Relaxed crystal structures

ReO3 (Pm-3m), relaxed in r2SCAN:
{"group": "Pm-3m", "cell": {"a": 3.747}, "sites": [["Re", "1a", 0, 0, 0], ["O", "3d", 0.5, 0, 0]]}

Re2O5 (Cmmm), relaxed in r2SCAN:
{"group": "Cmmm", "cell": {"a": 12.276, "b": 3.915, "c": 3.73}, "sites": [["Re", "4g", 0.1493, 0, 0], ["O", "2a", 0, 0, 0], ["O", "4g", 0.3178, 0, 0], ["O", "4h", 0.1514, 0, 0.5]]}

Re2O5 (P2/m), no spin, relaxed in r2SCAN:
{"group": "P2/m", "cell": {"a": 6.057, "b": 3.732, "c": 3.998, "beta": 105.01}, "sites": [["Re", "2m", 0.3194, 0, 0.1245], ["O", "1a", 0, 0, 0], ["O", "2m", 0.657, 0, 0.3635], ["O", "2n", 0.3218, 0.5, 0.1302]]}

Re2O5 (P6/mmm), relaxed in r2SCAN:
{"group": "P6/mmm", "cell": {"a": 6.454, "c": 3.757}, "sites": [["Re", "2c", "1/3", "2/3", 0], ["O", "2d", "1/3", "2/3", 0.5], ["O", "3f", 0.5, 0, 0]]}

Re2O5 (I4/mmm), no spin, relaxed in r2SCAN:
{"group": "I4/mmm", "cell": {"a": 5.217, "c": 8.669}, "sites": [["Re", "4e", 0, 0, 0.2123], ["O", "2a", 0, 0, 0], ["O", "8f", 0.25, 0.25, 0.25]]}

ReO3 (I41/amd), relaxed in r2SCAN:
{"group": "I4_1/amd", "origin": 2, "cell": {"a": 7.327, "c": 3.75}, "sites": [["Re", "4a", 0, 0.75, 0.125], ["O", "4b", 0, 0.25, 0.375], ["O", "8c", 0, 0, 0]]}

ReO3 (Cmcm), relaxed in r2SCAN:
{"group": "Cmcm", "cell": {"a": 3.749, "b": 14.33, "c": 3.737}, "sites": [["Re", "4c", 0, 0.098, 0.25], ["O", "4c", 0, 0.2153, 0.25], ["O", "4c", 0, 0.5874, 0.25], ["O", "4c", 0, 0.9421, 0.25]]}

ReO2 (P4/mmm), relaxed in r2SCAN:
{"group": "P4/mmm", "cell": {"a": 2.965, "c": 3.721}, "sites": [["Re", "1a", 0, 0, 0], ["O", "1b", 0, 0, 0.5], ["O", "1c", 0.5, 0.5, 0]]}
